Relaxed surfaces of Ba2In2O5 (Pbam)

Miller indices refer to the conventional cell with roughly a = 6.0 Å, b = 12.0 Å, c = 4.2 Å. A slab's termination, or an adsorbate's site, needn't be the most stable one. Unless it was free, the lattice is the bulk crystal's, which may come from another functional.

A (010) slab (4 Ba, 4 In and 10 O atoms), relaxed in r2SCAN with the first 8 atoms held:
18
Lattice="4.0638 0 0 0 6.0644 0 0 0 27.3719" pbc="T T F"
O 0 1.124 11.816
In 2.032 1.54 12.245
Ba 0 4.434 12.229
O 2.032 5.874 13.498
O 2.032 2.842 13.874
Ba 0 1.402 15.143
In 2.032 4.572 15.127
O 0 4.157 15.555
O 0 4.107 8.496
In 2.032 4.412 9.116
Ba 0 1.496 9.315
O 2.032 0.173 9.933
O 2.032 3.115 10.723
O 2.032 0.083 16.649
O 2.032 3.205 17.439
Ba 0 4.528 18.057
In 2.032 1.38 18.256
O 0 1.075 18.876

A (010) slab (8 Ba, 8 In and 20 O atoms), relaxed in r2SCAN with the first 14 atoms held:
36
Lattice="6.0644 0 0 0 8.1277 0 0 0 27.7487" pbc="T T F"
Ba 1.63 0 12.344
In 4.525 2.032 12.328
Ba 1.63 4.064 12.344
In 4.525 6.096 12.328
O 4.94 0 12.757
O 4.94 4.064 12.757
O 3.032 2.032 13.874
O 3.032 6.096 13.874
O 1.124 0 14.992
O 1.124 4.064 14.992
Ba 4.434 0 15.405
In 1.54 2.032 15.42
Ba 4.434 4.064 15.405
In 1.54 6.096 15.42
O 5.649 6.096 8.388
O 1.866 0.065 8.999
O 1.866 3.999 8.999
Ba 4.56 4.153 9.406
In 1.367 6.096 9.384
Ba 4.56 8.039 9.406
In 1.575 2.032 9.472
O 5.971 2.032 10.705
O 3.188 6.096 10.653
O 3.033 2.032 10.923
O 0.273 6.096 11.241
O 5.792 2.032 16.508
O 3.031 6.096 16.826
O 0.094 6.096 17.044
O 2.876 2.032 17.095
Ba 1.504 0.089 18.342
Ba 1.504 3.975 18.342
In 4.489 6.096 18.277
In 4.697 2.032 18.364
O 4.199 4.129 18.75
O 4.199 8.063 18.75
O 0.415 2.032 19.361

A (110) slab (8 Ba, 8 In and 20 O atoms), relaxed in r2SCAN:
36
Lattice="4.0638 0 0 0 13.3996 0 0 0 25.6219" pbc="T T F"
O 0 5.561 7.824
In 2.032 6.146 8.151
Ba 0 13.016 8.488
O 2.032 1.502 8.788
O 2.032 8.016 8.905
O 0 10.476 8.949
In 2.032 10.064 9.374
Ba 0 3.429 9.519
O 2.032 5.184 10.03
O 2.032 12.175 10.066
Ba 0 7.526 10.666
In 2.032 0.852 10.771
O 0 0.583 11.238
O 2.032 9.358 11.39
O 2.032 2.7 11.762
Ba 0 11.398 11.989
In 2.032 4.747 12.134
O 0 5.34 12.269
O 0 8.384 13.352
In 2.032 8.976 13.488
Ba 0 2.325 13.633
O 2.032 11.024 13.86
O 2.032 4.365 14.232
O 0 13.14 14.383
In 2.032 12.871 14.851
Ba 0 6.198 14.956
O 2.032 1.548 15.556
O 2.032 8.54 15.592
Ba 0 10.295 16.103
In 2.032 3.659 16.248
O 0 3.247 16.673
O 2.032 5.707 16.717
O 2.032 12.222 16.834
Ba 0 0.707 17.134
In 2.032 7.577 17.471
O 0 8.162 17.798

A (130) slab (16 Ba, 16 In and 40 O atoms), relaxed in r2SCAN:
72
Lattice="4.0638 0 0 0 21.7662 0 0 0 28.4825" pbc="T T F"
O 0 0.907 7.822
In 2.032 0.322 8.102
Ba 0 11.002 8.304
O 2.032 8.994 8.498
O 2.032 20.142 8.774
Ba 0 7.107 8.854
In 2.032 18.047 8.925
O 0 13.523 9.091
O 2.032 5.153 9.263
O 2.032 16.062 9.505
O 0 18.207 9.455
In 2.032 13.921 9.596
Ba 0 3.155 9.712
O 2.032 11.674 9.835
O 2.032 1.253 9.976
In 2.032 9.673 10.54
Ba 0 20.675 10.549
O 0 9.189 10.612
O 0 6.128 11.271
Ba 0 16.239 11.299
In 2.032 5.503 11.35
O 2.032 14.044 11.731
O 2.032 3.492 11.962
Ba 0 12.178 12.049
In 2.032 1.368 12.078
O 0 18.824 12.494
O 2.032 21.037 12.53
O 2.032 10.131 12.616
O 0 1.478 12.663
In 2.032 18.931 13.037
Ba 0 8.129 13.167
O 2.032 16.802 13.21
O 2.032 6.154 13.385
In 2.032 14.789 13.755
Ba 0 4.002 13.854
O 0 14.212 13.893
O 0 11.133 14.59
Ba 0 21.343 14.628
In 2.032 10.556 14.728
O 2.032 19.19 15.098
O 2.032 8.543 15.272
Ba 0 17.216 15.316
In 2.032 6.413 15.446
O 0 2.101 15.82
O 2.032 15.214 15.867
O 2.032 4.308 15.953
O 0 6.521 15.989
In 2.032 2.21 16.405
Ba 0 13.167 16.434
O 2.032 0.087 16.52
O 2.032 11.301 16.751
In 2.032 19.842 17.133
Ba 0 9.106 17.183
O 0 19.217 17.212
Ba 0 4.669 17.934
In 2.032 15.672 17.943
O 0 16.155 17.87
O 2.032 2.325 18.506
O 2.032 13.671 18.648
Ba 0 0.424 18.77
In 2.032 11.424 18.886
O 0 7.137 19.028
O 2.032 9.283 18.978
O 2.032 20.192 19.219
O 0 11.822 19.392
In 2.032 7.298 19.557
Ba 0 18.238 19.629
O 2.032 5.202 19.709
O 2.032 16.351 19.985
Ba 0 14.342 20.178
In 2.032 3.257 20.38
O 0 2.671 20.661
